Relaxed structures: amorphous Ni62Pd31Si7

A learned potential made each cell by melting and quenching, and DFT then relaxed it at 0 K.

A cell of the glass, with its volume free (Ni62Pd31Si7), relaxed in r2SCAN:
100
Lattice="10.685 0 0 0 10.685 0 0 0 10.685" pbc="T T T"
Ni 6.139 6.661 0.148
Ni 8.504 7.679 0.144
Ni 0.42 2.561 0.232
Ni 4.091 5.313 0.69
Pd 4.542 8.481 0.675
Ni 8.789 9.87 0.749
Pd 2.092 7.402 0.911
Si 0.22 8.928 0.91
Ni 10.359 6.495 0.983
Ni 9.133 1.546 1.132
Ni 3.284 2.911 1.083
Pd 1.458 4.617 1.098
Pd 6.702 0.447 1.308
Pd 4.002 0.349 1.433
Ni 1.593 0.979 1.359
Pd 6.433 4.342 1.367
Pd 9.403 4.048 1.727
Ni 7.084 8.399 1.788
Si 5.342 2.313 1.947
Ni 8.045 6.267 2.084
Ni 1.91 9.6 2.39
Ni 10.309 10.588 2.41
Ni 9.47 8.201 2.474
Ni 0.295 2.264 2.748
Ni 2.925 5.887 2.691
Pd 5.452 6.684 2.777
Si 3.405 8.076 2.924
Ni 5.381 9.315 2.926
Pd 7.541 2.344 3.154
Pd 4.507 4.139 3.214
Ni 1.005 7.532 3.262
Pd 3.026 1.944 3.489
Ni 1.474 4.213 3.534
Ni 10.018 5.873 3.459
Pd 7.915 10.097 3.476
Ni 5.461 0.912 3.743
Ni 1.247 0.361 4.044
Pd 7.183 4.871 4.044
Ni 9.718 3.641 4.226
Ni 3.642 10.162 4.191
Pd 8.014 7.436 4.417
Ni 10.173 9.282 4.516
Pd 9.538 1.159 4.73
Ni 4.431 7.875 4.873
Pd 2.422 6.281 5.06
Ni 6.037 9.538 5.136
Ni 3.212 3.853 5.341
Ni 5.004 5.576 5.316
Pd 1.11 2.539 5.419
Pd 1.878 8.894 5.396
Pd 5.528 2.99 5.455
Si 0.521 4.909 5.45
Ni 10.572 7.139 5.483
Pd 7.046 0.905 5.74
Ni 8.009 3.154 5.766
Ni 8.964 5.33 5.771
Ni 2.753 0.743 6.04
Si 0.461 0.061 6.144
Ni 8.322 9.363 6.071
Pd 6.343 7.494 6.546
Ni 9.992 3.314 6.947
Ni 6.792 5.011 6.854
Pd 4.23 9.418 6.87
Ni 3.92 6.806 7.142
Ni 8.799 7.217 7.07
Ni 2.285 4.919 7.214
Ni 10.46 8.884 7.209
Si 2.825 2.694 7.406
Ni 4.607 4.34 7.444
Ni 1.564 7.331 7.373
Pd 9.168 0.618 7.484
Pd 4.723 1.403 7.608
Ni 0.026 5.493 7.564
Ni 0.827 1.524 7.825
Pd 6.637 10.106 7.918
Pd 7.135 2.541 8.037
Pd 1.932 9.987 8.056
Ni 8.553 4.677 8.305
Ni 1.186 3.544 8.841
Ni 7.308 6.747 8.776
Ni 5.371 8.028 8.812
Ni 8.801 9.068 8.889
Ni 9.607 2.479 9.134
Si 4.358 6.017 9.22
Ni 9.728 6.769 9.169
Ni 3.108 8.064 9.164
Ni 6.144 4.594 9.363
Ni 3.508 3.886 9.518
Pd 1.791 5.921 9.459
Ni 0.661 8.313 9.488
Ni 4.485 10.239 9.489
Pd 2.666 1.473 9.676
Ni 7.937 0.713 9.766
Pd 10.648 0.174 9.967
Ni 10.241 4.631 10.025
Pd 5.384 2.153 10.221
Ni 6.762 9.214 10.25
Ni 7.851 3.027 10.476
Ni 8.154 5.391 10.557
Ni 2.282 9.793 10.642

A cell of the glass, with its volume free (Ni62Pd31Si7), relaxed in r2SCAN:
100
Lattice="10.6698 0 0 0 10.6698 0 0 0 10.6698" pbc="T T T"
Pd 2.274 0.378 0.034
Ni 2.551 3.048 0.028
Ni 5.809 8.749 0.03
Ni 7.931 9.8 0.008
Si 4.508 10.54 0.004
Ni 3.077 5.432 0.197
Ni 5.139 6.498 0.791
Ni 8.71 1.2 0.995
Ni 9.365 6.408 1.138
Ni 8.87 4.11 1.292
Pd 0.746 4.812 1.29
Ni 9.894 8.663 1.281
Pd 4.417 1.941 1.351
Ni 0.105 0.323 1.644
Pd 7.394 7.791 1.652
Pd 1.7 8.982 1.749
Ni 6.134 10.486 1.738
Pd 6.946 2.578 1.752
Ni 6.906 5.199 1.968
Ni 1.874 1.795 2.09
Ni 2.672 6.639 2.123
Ni 3.631 10.462 2.234
Ni 8.428 10.035 2.435
Pd 3.054 4.052 2.483
Pd 4.746 8.3 2.467
Pd 10.286 2.673 2.665
Ni 4.826 5.892 3.026
Ni 0.462 7.172 2.979
Ni 5.441 3.68 3.319
Ni 9.323 5.554 3.274
Si 10.453 9.684 3.356
Ni 7.862 3.717 3.687
Si 1.005 5.088 3.672
Ni 3.467 1.586 3.776
Ni 6.933 6.657 3.849
Ni 9.022 7.935 3.793
Pd 5.843 1.258 3.876
Pd 8.471 1.298 3.932
Ni 1.876 10.482 3.887
Ni 2.68 8.188 4.004
Pd 6.709 9.323 4.06
Ni 1.557 2.87 4.309
Ni 2.988 5.794 4.456
Ni 4.312 10.046 4.475
Ni 10.122 3.92 4.827
Ni 0.068 1.004 4.881
Si 5.595 5.157 5.098
Ni 0.612 8.671 5.096
Pd 3.884 3.488 5.256
Pd 4.812 7.438 5.318
Ni 10.373 6.424 5.422
Ni 9.164 9.868 5.351
Ni 6.432 3.034 5.647
Pd 8.024 5.207 5.592
Ni 7.167 0.429 5.894
Ni 2.291 1.103 5.871
Ni 1.525 4.698 6.045
Pd 7.691 7.911 6.032
Ni 8.677 2.645 6.144
Ni 2.932 9.449 6.21
Pd 2.05 7.131 6.357
Ni 0.503 2.636 6.547
Pd 4.69 1.133 6.59
Ni 5.584 9.439 6.576
Si 0.854 10.215 6.77
Ni 3.796 5.402 6.925
Ni 9.692 0.765 7.15
Ni 9.964 4.638 7.091
Ni 6.155 5.888 7.166
Ni 10.053 8.477 7.173
Ni 2.919 2.885 7.371
Ni 5.31 3.647 7.709
Ni 8.543 6.415 7.756
Ni 4.064 7.959 7.802
Pd 6.982 1.782 7.98
Ni 7.663 4.215 7.995
Pd 8.063 9.844 7.987
Ni 0.28 6.534 8.057
Pd 1.366 1.229 8.395
Ni 9.619 2.733 8.411
Ni 1.55 8.672 8.397
Ni 3.364 10.271 8.405
Pd 6.484 7.892 8.543
Pd 1.235 4.099 8.731
Ni 2.51 6.342 8.733
Ni 5.664 10.336 8.737
Si 3.594 4.196 9.036
Ni 4.261 1.802 9.203
Ni 4.835 6.096 9.168
Si 8.731 0.954 9.447
Pd 9.672 5.016 9.677
Pd 9.116 7.821 9.652
Pd 10.502 10.112 9.834
Ni 7.923 3.081 10.086
Pd 7.243 5.871 10.167
Pd 3.39 8.241 10.349
Ni 6.452 1.16 10.417
Pd 5.443 3.914 10.511
Pd 0.065 2.368 10.643
Pd 0.911 7.131 10.573

A cell of the glass, with its volume free (Ni62Pd31Si7), relaxed in r2SCAN:
100
Lattice="10.6773 0 0 0 10.6773 0 0 0 10.6773" pbc="T T T"
Pd 10.099 6.796 0.21
Ni 0.023 4.328 0.288
Ni 5.604 6.971 0.267
Ni 8.505 3.223 0.44
Pd 2.852 0.636 0.619
Ni 4.501 9.131 0.579
Pd 9.75 9.39 0.59
Pd 0.156 1.884 0.805
Si 6.539 2.221 0.858
Ni 1.737 8.302 0.92
Ni 8.074 5.629 1.049
Ni 2.514 3.222 1.186
Pd 1.81 5.69 1.576
Pd 5.541 0.326 1.7
Pd 8.381 0.862 1.654
Ni 4.47 4.841 1.666
Pd 7.771 8.069 1.768
Ni 3.771 7.232 1.862
Ni 0.897 10.333 1.928
Ni 6.822 3.975 2.184
Ni 4.636 2.615 2.437
Ni 9.976 5.263 2.407
Ni 5.963 6.337 2.442
Ni 3.128 9.607 2.544
Ni 9.143 3.115 2.67
Ni 0.805 3.539 2.783
Pd 10.519 7.658 2.843
Pd 5.434 8.641 3.142
Pd 2.487 1.418 3.169
Ni 0.023 1.369 3.336
Ni 3.069 4.145 3.35
Ni 9.533 9.936 3.314
Ni 7.904 5.763 3.385
Si 2.11 7.717 3.417
Ni 6.635 1.972 3.453
Ni 7.25 10.276 3.707
Ni 1.249 5.65 4.037
Ni 5.658 4.637 4.071
Ni 3.926 6.394 4.138
Pd 4.688 0.337 4.248
Pd 1.156 9.739 4.37
Ni 8.703 1.384 4.468
Ni 7.871 3.658 4.488
Pd 8.198 7.98 4.504
Ni 9.653 5.656 4.831
Si 6.029 6.988 4.807
Ni 10.106 3.304 4.949
Ni 3.513 8.914 4.928
Ni 1.685 2.957 4.967
Pd 4.408 2.787 5.127
Si 2.944 4.808 5.488
Ni 6.703 0.945 5.608
Ni 10.545 7.738 5.601
Ni 5.922 9.326 5.618
Ni 0.247 1.065 5.675
Ni 2.659 0.747 5.782
Ni 7.489 5.58 5.755
Ni 2.224 7.08 5.805
Pd 9.102 9.996 5.951
Ni 0.693 5.054 6.258
Ni 5.063 5.265 6.285
Pd 6.714 3.193 6.545
Ni 4.578 7.519 6.524
Ni 8.758 1.737 6.919
Ni 2.797 2.925 7.02
Ni 9.066 4.094 7.04
Pd 1.254 9.452 7.045
Pd 7.142 7.727 7.062
Ni 3.95 9.832 7.136
Ni 4.878 1.309 7.215
Ni 0.465 2.809 7.195
Ni 9.268 6.447 7.352
Si 0.742 7.022 7.627
Pd 6.918 10.436 7.723
Pd 2.738 5.307 7.776
Ni 10.506 0.628 7.996
Ni 7.04 5.214 7.999
Ni 2.875 7.771 8.106
Pd 4.807 3.646 8.257
Pd 2.505 0.909 8.373
Ni 0.135 4.911 8.525
Pd 9.227 9.106 8.503
Ni 5.005 6.178 8.623
Pd 5.298 8.58 8.873
Ni 9.775 2.676 9.121
Pd 7.126 2.035 9.178
Ni 4.874 0.297 9.445
Ni 0.756 8.422 9.404
Pd 1.8 3.239 9.456
Ni 8.763 4.876 9.481
Pd 7.697 7.168 9.645
Ni 2.887 9.487 9.608
Si 9.055 0.594 9.83
Ni 1.553 6.242 9.817
Ni 0.783 0.002 9.996
Ni 3.592 4.98 10.237
Si 3.482 7.297 10.254
Pd 6.273 4.57 10.366
Pd 7.131 9.903 10.413
Pd 4.484 2.492 10.516

A cell of the glass, with its volume free (Ni62Pd31Si7), relaxed in r2SCAN:
100
Lattice="10.6713 0 0 0 10.6713 0 0 0 10.6713" pbc="T T T"
Ni 0.838 2.274 0
Ni 1.631 6.951 0.182
Ni 0.312 10.627 0.262
Ni 0.958 4.625 0.392
Pd 7.775 4.806 0.438
Ni 3.413 5.393 0.36
Ni 8.553 9.715 0.448
Pd 4.181 9.891 0.579
Pd 5.649 6.332 0.853
Pd 5.112 3.448 1.15
Ni 1.872 9.091 1.081
Ni 2.499 0.978 1.222
Ni 9.638 3.298 1.167
Pd 8.196 7.362 1.245
Pd 6.621 0.421 1.271
Ni 10.52 6.519 1.689
Ni 2.612 3.393 1.753
Ni 3.563 7.529 1.751
Ni 10.192 8.998 2.038
Si 4.559 1.262 2.097
Pd 9.323 0.772 2.275
Ni 1.972 5.79 2.302
Pd 5.9 8.702 2.296
Ni 0.71 2.103 2.402
Pd 7.365 2.695 2.426
Si 0.426 4.246 2.666
Ni 4.108 5.237 2.738
Ni 6.35 4.897 2.82
Ni 1.118 10.473 2.821
Pd 8.914 5.08 2.98
Ni 8.131 9.401 3.025
Pd 3.632 9.82 3.238
Pd 1.352 7.966 3.309
Ni 2.768 1.62 3.577
Ni 4.739 2.982 3.698
Si 4.803 7.176 3.687
Pd 7.156 6.909 3.835
Ni 9.547 7.515 3.763
Ni 2.403 4.106 4.016
Pd 6.018 0.736 4.051
Pd 9.325 2.727 4.215
Ni 0.548 5.668 4.429
Si 8.375 0.529 4.574
Ni 0.689 1.147 4.611
Ni 2.858 6.565 4.613
Ni 10.016 9.725 4.678
Ni 7.275 4.153 4.862
Pd 4.821 5.008 5.2
Pd 7.106 9.18 5.268
Pd 1.848 9.638 5.264
Ni 3.873 0.471 5.459
Ni 9.067 5.881 5.486
Pd 4.527 8.46 5.643
Ni 3.062 2.691 5.734
Ni 0.168 7.656 5.718
Pd 0.609 3.411 5.759
Si 5.292 2.479 5.946
Ni 7.467 1.984 6.052
Ni 2.456 5.005 6.349
Ni 9.868 1.358 6.368
Pd 6.825 6.553 6.358
Ni 8.905 3.815 6.72
Ni 5.862 0.231 6.798
Ni 1.639 0.997 6.791
Ni 8.831 8.092 6.774
Pd 2.256 7.491 6.947
Ni 0.188 5.494 7.015
Ni 6.454 4.266 7.113
Ni 8.35 10.399 7.059
Ni 0.116 9.718 7.159
Ni 3.149 9.848 7.348
Ni 4.11 3.801 7.615
Pd 4.521 6.228 7.639
Ni 3.913 1.465 7.669
Ni 1.755 3.053 7.918
Pd 6.317 8.588 7.855
Ni 8.71 5.9 7.973
Ni 6.082 2.233 8.234
Ni 8.499 1.951 8.253
Ni 10.604 7.468 8.26
Ni 0.068 1.162 8.597
Pd 1.971 5.524 8.826
Si 7.778 4.046 8.894
Ni 4.738 10.139 8.893
Pd 10.196 3.765 9.07
Ni 6.642 6.346 9.122
Si 9.569 9.961 9.056
Pd 1.747 8.887 9.173
Pd 7.142 0.098 9.272
Ni 8.405 7.98 9.263
Pd 2.407 0.676 9.425
Ni 5.489 4.334 9.495
Pd 4.025 7.627 9.769
Pd 3.126 3.209 9.928
Ni 9.847 6.042 10.099
Ni 4.888 1.453 10.2
Ni 7.119 2.474 10.416
Ni 6.346 8.621 10.433
Ni 9.18 1.368 10.454
Ni 10.394 8.284 10.537

A cell of the glass, with its volume free (Ni62Pd31Si7), relaxed in r2SCAN:
100
Lattice="10.679 0 0 0 10.679 0 0 0 10.679" pbc="T T T"
Ni 3.459 3.19 0.012
Si 1.754 4.794 0.091
Pd 1.548 9.971 0.157
Pd 5.982 9.579 0.33
Ni 10.106 0.742 0.423
Ni 7.946 1.736 0.41
Pd 5.386 6.934 0.446
Pd 8.345 4.319 0.464
Pd 8.601 9.505 0.642
Ni 0.084 7.9 0.753
Pd 3.663 0.928 1.112
Ni 2.181 6.761 1.116
Ni 10.654 5.45 1.281
Pd 8.135 6.91 1.344
Ni 3.866 4.994 1.427
Pd 3.709 8.971 1.617
Ni 6.349 0.838 1.753
Ni 1.336 1.269 1.837
Ni 5.101 2.89 1.8
Pd 10.042 2.846 1.856
Ni 1.929 3.561 1.914
Ni 6.376 5.257 2.341
Pd 0.004 9.811 2.397
Ni 8.616 0.746 2.556
Ni 7.365 2.936 2.558
Ni 6.239 8.197 2.609
Ni 4.185 6.832 2.763
Ni 8.841 4.848 2.872
Ni 10.274 7.036 3.047
Ni 2.227 5.558 3.148
Ni 8.52 8.781 3.076
Ni 1.965 7.909 3.209
Pd 2.348 10.353 3.489
Pd 4.806 0.944 3.603
Si 6.823 10.283 3.63
Si 10.672 1.442 3.694
Ni 0.389 4.333 3.739
Pd 4.471 4.291 3.729
Ni 7.916 6.636 3.883
Pd 2.415 2.316 4.06
Ni 9.156 3.034 4.388
Pd 4.473 8.904 4.355
Ni 5.692 6.566 4.458
Ni 7.034 4.384 4.616
Ni 0.406 8.849 4.645
Pd 7.229 1.714 4.892
Ni 0.873 6.44 4.897
Pd 9.139 10.401 4.863
Ni 3.241 6.823 5.046
Ni 7.079 8.484 5.013
Si 9.458 5.364 5.069
Ni 2.481 4.485 5.282
Ni 0.95 0.52 5.463
Ni 9.378 7.627 5.51
Ni 3.429 0.404 5.644
Pd 4.895 2.571 5.746
Ni 0.491 2.865 5.659
Ni 2.312 8.925 5.878
Pd 5.893 10.408 6.042
Pd 4.75 5.203 6.258
Pd 7.438 6.237 6.485
Ni 5.428 7.782 6.671
Ni 2.636 2.512 6.764
Pd 9.152 3.944 6.913
Ni 0.719 7.552 6.942
Pd 9.329 1.234 6.977
Pd 0.899 5.088 7.017
Ni 10.63 9.681 6.953
Ni 6.703 3.809 7.076
Pd 8.177 9.187 7.191
Ni 3.908 9.393 7.44
Ni 2.053 0.279 7.498
Ni 6.885 1.48 7.602
Pd 3.107 6.876 7.639
Ni 4.436 1.004 7.744
Ni 9.53 6.63 7.874
Ni 0.66 2.394 7.978
Pd 4.558 3.478 8.317
Ni 5.616 5.982 8.465
Ni 1.676 8.956 8.523
Ni 6.104 10.005 8.52
Ni 2.213 3.989 8.738
Ni 7.808 5.228 8.834
Ni 0.17 0.288 8.947
Si 5.015 8.068 8.992
Ni 8.329 0.096 9.204
Si 7.308 3.036 9.178
Ni 10.013 8.687 9.164
Ni 2.701 1.551 9.269
Ni 9.406 2.25 9.329
Pd 7.463 7.791 9.347
Pd 10.406 4.505 9.392
Ni 1.072 6.718 9.42
Ni 3.838 10.173 9.651
Ni 3.604 5.637 9.8
Pd 5.626 1.519 9.998
Si 9.452 6.559 10.133
Ni 3.073 7.994 10.076
Ni 0.995 2.503 10.481
Pd 5.803 4.34 10.525

A cell of the glass, with its volume free (Ni62Pd31Si7), relaxed in r2SCAN:
100
Lattice="10.6639 0 0 0 10.6639 0 0 0 10.6639" pbc="T T T"
Ni 4.355 2.751 0.068
Ni 5.078 0.51 0.287
Ni 9.68 9.312 0.336
Pd 8.062 7.382 0.472
Ni 1.143 8.433 0.904
Ni 0.232 2.245 1.008
Pd 10.345 4.67 0.983
Ni 0.882 0.043 1.078
Ni 6.824 2.304 1.141
Ni 1.773 6.176 1.089
Pd 5.723 6.549 1.284
Pd 5.984 9.145 1.406
Ni 3.033 0.934 1.516
Ni 9.203 0.678 1.568
Pd 2.42 3.676 1.565
Pd 7.698 4.815 1.584
Pd 3.5 8.152 1.675
Ni 10.088 6.937 1.888
Pd 5.072 4.178 1.998
Ni 8.959 2.793 2.287
Ni 8.238 9.37 2.307
Si 6.699 0.493 2.444
Ni 4.93 1.829 2.466
Ni 10.429 9.096 2.691
Ni 7.904 7.147 3.029
Ni 2.052 9.9 2.995
Ni 0.567 3.067 3.149
Ni 1.497 7.536 3.113
Ni 0.906 5.354 3.169
Ni 3.452 5.919 3.173
Ni 4.412 10.278 3.218
Si 5.212 7.608 3.293
Ni 9.263 4.927 3.433
Pd 0.064 0.662 3.647
Ni 7.019 3.072 3.626
Pd 2.821 1.625 3.784
Ni 8.202 0.782 4.024
Pd 6.231 5.533 4.087
Ni 4.604 3.41 4.275
Ni 9.996 6.987 4.287
Ni 3.342 8.385 4.32
Pd 6.583 9.347 4.266
Ni 2.349 4.093 4.463
Ni 9.422 2.792 4.588
Ni 5.756 1.266 4.687
Ni 9.053 9.136 4.658
Ni 0.784 8.937 4.89
Si 0.115 4.525 5.326
Ni 7.798 7.203 5.406
Pd 1.533 6.46 5.506
Ni 5.261 7.574 5.539
Ni 2.413 10.511 5.505
Pd 1.008 2.224 5.58
Pd 8.352 4.846 5.775
Pd 4.05 5.392 5.815
Ni 7.672 2.322 5.932
Si 5.943 3.767 6.005
Si 7.201 0.174 6.193
Pd 4.78 10.108 6.241
Pd 9.649 0.328 6.252
Pd 3.618 2.133 6.296
Ni 9.88 7.844 6.517
Ni 3.032 8.219 6.569
Ni 6.278 5.932 6.925
Ni 7.175 8.801 6.934
Ni 0.904 9.543 7.085
Pd 2.006 4.189 7.229
Ni 5.81 1.727 7.274
Pd 9.769 2.811 7.275
Pd 10.279 5.486 7.579
Ni 5.122 8.027 7.824
Pd 1.57 1.106 7.865
Ni 1.262 7.438 7.904
Ni 8.197 6.819 8.03
Pd 7.417 3.817 8.116
Ni 3.509 6.388 8.09
Ni 7.983 1.119 8.19
Pd 4.713 3.991 8.211
Ni 3.224 9.705 8.317
Pd 9.223 9.289 8.452
Ni 5.718 10.343 8.635
Ni 3.974 1.321 8.822
Ni 6.082 6.291 9.248
Ni 6.986 8.516 9.331
Pd 0.343 3.422 9.424
Si 2.698 3.533 9.434
Ni 1.579 5.562 9.422
Ni 0.982 9.516 9.428
Si 6.259 1.991 9.518
Pd 10.117 0.886 9.628
Ni 8.568 5.232 9.824
Pd 10.351 7.104 9.853
Ni 2.54 7.667 9.867
Ni 4.736 8.301 10.041
Ni 2.029 1.553 10.242
Ni 8.568 2.814 10.313
Ni 6.295 4.193 10.34
Pd 7.576 0.061 10.474
Pd 3.877 5.421 10.461
Ni 3.029 9.967 10.588
